Relaxed structures from a DFT study of these cases:
- Al on Ir's site in IrAl (Pm-3m)
- Ir vacancy in IrAl (Pm-3m)
- Ir on Al's site in IrAl (Pm-3m)
- interstitial Al in IrAl (Pm-3m)
- interstitial Ir in IrAl (Pm-3m)
- Al vacancy in IrAl (Pm-3m)

They can include metastable forms and reference structures, such as a clean host or a free molecule. Learned potentials proposed many of the starting structures, and made any amorphous part.

A periodic cell (Al55Ir53), relaxed in r2SCAN:
108
Lattice="8.9808 8.9808 0 8.9808 0 8.9808 8.9808 -8.9808 0" pbc="T T T"
Ir 5.98 -5.981 -0.001
Ir 8.981 -6.04 0
Ir 3.001 -3.002 -0.001
Ir 5.99 -2.993 -0.001
Ir 8.981 -2.996 -0.001
Ir 11.973 -2.993 -0.001
Ir 2.943 -0.001 0
Ir 5.987 -0.001 -0.001
Ir 8.981 -0.001 -0.001
Ir 11.976 -0.001 -0.001
Ir 15.02 -0.001 -0.001
Al 17.961 0 0.002
Ir 3.001 3 -0.001
Ir 5.99 2.99 -0.001
Ir 8.981 2.993 -0.001
Ir 11.973 2.99 -0.001
Ir 5.98 5.978 -0.001
Ir 8.981 6.037 -0.001
Al 10.507 -7.457 1.524
Al 7.49 -4.492 1.491
Al 10.473 -4.492 1.491
Al 13.472 -4.492 1.495
Al 4.49 -1.493 1.491
Al 7.486 -1.496 1.495
Al 10.476 -1.496 1.495
Al 13.473 -1.493 1.491
Al 16.437 -1.526 1.524
Al 4.49 1.49 1.491
Al 7.486 1.494 1.494
Al 10.476 1.494 1.494
Al 13.473 1.49 1.491
Al 16.437 1.525 1.525
Al 7.49 4.49 1.491
Al 10.473 4.49 1.491
Al 13.472 4.489 1.495
Al 10.506 7.455 1.524
Ir 17.962 -0.001 2.94
Ir 8.981 -5.981 3.001
Ir 11.981 -5.982 3
Ir 5.989 -2.993 2.992
Ir 8.981 -2.993 2.991
Ir 11.973 -2.993 2.992
Ir 14.962 -3.001 3
Ir 3.001 -0.001 3
Ir 5.99 -0.001 2.991
Ir 8.981 -0.001 2.994
Ir 11.973 -0.001 2.991
Ir 14.961 -0.001 3
Ir 5.989 2.991 2.992
Ir 8.981 2.99 2.991
Ir 11.973 2.991 2.992
Ir 14.962 2.999 3
Ir 8.981 5.979 3
Ir 11.981 5.979 3
Al 13.472 -7.486 4.49
Al 10.477 -4.491 4.49
Al 13.472 -4.492 4.49
Al 16.466 -4.492 4.49
Al 7.49 -1.493 4.491
Al 10.473 -1.493 4.491
Al 13.472 -1.497 4.49
Al 16.471 -1.493 4.489
Al 19.453 -1.493 4.489
Al 7.49 1.49 4.491
Al 10.473 1.49 4.491
Al 13.472 1.495 4.49
Al 16.471 1.49 4.489
Al 19.454 1.49 4.489
Al 10.477 4.489 4.49
Al 13.472 4.489 4.49
Al 16.466 4.489 4.49
Al 13.472 7.484 4.49
Ir 14.962 -5.982 5.98
Ir 8.981 -3.002 5.979
Ir 11.981 -3.001 5.981
Ir 14.97 -2.993 5.988
Ir 17.962 -2.993 5.989
Ir 20.954 -2.993 5.988
Ir 5.98 -0.001 5.979
Ir 8.981 -0.001 6.037
Ir 11.982 -0.001 5.979
Ir 14.971 -0.001 5.989
Ir 17.962 -0.001 5.985
Ir 20.954 -0.001 5.989
Ir 8.981 3 5.979
Ir 11.981 2.999 5.98
Ir 14.97 2.991 5.988
Ir 17.962 2.99 5.989
Ir 20.954 2.991 5.988
Ir 14.962 5.98 5.98
Al 16.438 -7.458 7.456
Al 13.472 -4.492 7.484
Al 16.471 -4.492 7.489
Al 19.453 -4.492 7.489
Al 10.505 -1.524 7.456
Al 13.471 -1.493 7.489
Al 16.467 -1.496 7.485
Al 19.457 -1.496 7.485
Al 22.454 -1.493 7.489
Al 10.505 1.523 7.456
Al 13.471 1.49 7.489
Al 16.467 1.494 7.485
Al 19.457 1.494 7.485
Al 22.453 1.49 7.489
Al 13.472 4.489 7.484
Al 16.471 4.49 7.489
Al 19.453 4.49 7.489
Al 16.438 7.456 7.456

A periodic cell (Al53Ir55), relaxed in r2SCAN:
108
Lattice="8.9808 8.9808 0 8.9808 0 8.9808 8.9808 -8.9808 0" pbc="T T T"
Ir 5.987 -2.993 0
Ir 8.982 -2.983 0.001
Ir 11.973 -2.983 0.001
Ir 5.998 0.001 0
Ir 8.984 0.003 0.003
Ir 11.971 0.003 0.003
Ir 14.956 0.001 0.001
Ir 5.998 2.993 0.001
Ir 8.984 2.991 0.003
Ir 11.971 2.991 0.003
Ir 14.957 2.993 0.001
Ir 5.987 5.988 0
Ir 8.982 5.977 0.001
Ir 11.973 5.977 0.001
Ir 10.477 -7.484 1.496
Al 7.479 -4.486 1.496
Al 10.477 -4.544 1.497
Al 13.476 -4.486 1.496
Al 4.495 -1.501 1.496
Al 7.486 -1.495 1.496
Al 10.477 -1.5 1.496
Al 13.469 -1.494 1.496
Al 16.46 -1.5 1.496
Al 4.439 1.497 1.496
Al 7.481 1.497 1.496
Al 10.477 1.497 1.496
Al 13.474 1.497 1.496
Al 16.516 1.496 1.497
Al 7.486 4.489 1.496
Al 10.477 4.494 1.496
Al 13.469 4.489 1.496
Al 10.477 7.539 1.496
Ir 12.016 -5.947 3.037
Ir 5.987 -2.993 2.993
Ir 8.982 -2.983 2.992
Ir 11.973 -2.983 2.992
Ir 14.968 -2.993 2.993
Ir 5.998 0.001 2.992
Ir 8.984 0.003 2.989
Ir 11.971 0.003 2.989
Ir 14.957 0.001 2.992
Ir 17.92 -0.04 3.038
Ir 5.998 2.993 2.992
Ir 8.984 2.991 2.989
Ir 11.971 2.99 2.989
Ir 14.956 2.993 2.992
Ir 17.92 3.034 3.037
Ir 8.982 5.977 2.992
Ir 11.973 5.977 2.992
Ir 12.016 8.941 3.037
Al 19.458 1.497 4.442
Al 13.477 -7.484 4.497
Al 10.477 -4.485 4.496
Al 13.479 -4.483 4.497
Al 16.468 -4.493 4.486
Al 7.487 -1.493 4.486
Al 10.477 -1.494 4.487
Al 13.467 -1.493 4.486
Al 16.457 -1.504 4.498
Al 19.458 -1.502 4.496
Al 7.486 1.497 4.487
Al 10.477 1.497 4.492
Al 13.469 1.497 4.487
Al 16.458 1.497 4.497
Al 10.477 4.489 4.487
Al 13.467 4.487 4.486
Al 16.457 4.498 4.497
Al 13.479 7.477 4.497
Ir 14.968 -5.987 5.987
Ir 8.981 -2.993 5.987
Ir 11.974 -2.993 5.987
Ir 14.968 -2.993 5.987
Ir 17.962 -2.994 5.987
Ir 5.987 0 5.987
Ir 8.981 0.001 5.973
Ir 11.974 0.001 5.974
Ir 14.968 0 5.987
Ir 17.962 0.001 6
Ir 20.954 0.001 5.999
Ir 8.981 2.993 5.974
Ir 11.974 2.993 5.974
Ir 14.968 2.994 5.987
Ir 17.962 2.993 5.999
Ir 20.954 2.993 5.999
Ir 11.974 5.987 5.987
Ir 14.968 5.988 5.987
Al 16.458 -7.484 7.477
Al 13.467 -4.493 7.488
Al 16.457 -4.483 7.476
Al 19.458 -4.485 7.477
Al 10.477 -1.502 7.478
Al 13.479 -1.504 7.476
Al 16.468 -1.493 7.487
Al 19.458 -1.495 7.486
Al 22.448 -1.493 7.487
Al 10.477 1.496 7.531
Al 13.477 1.497 7.477
Al 16.467 1.497 7.486
Al 19.458 1.497 7.481
Al 22.45 1.497 7.486
Al 13.479 4.498 7.476
Al 16.468 4.487 7.487
Al 19.458 4.489 7.486
Al 16.457 7.477 7.476
Ir 17.919 -5.947 8.936
Ir 12.016 -0.04 8.936
Ir 12.016 3.033 8.936
Ir 17.92 8.942 8.935
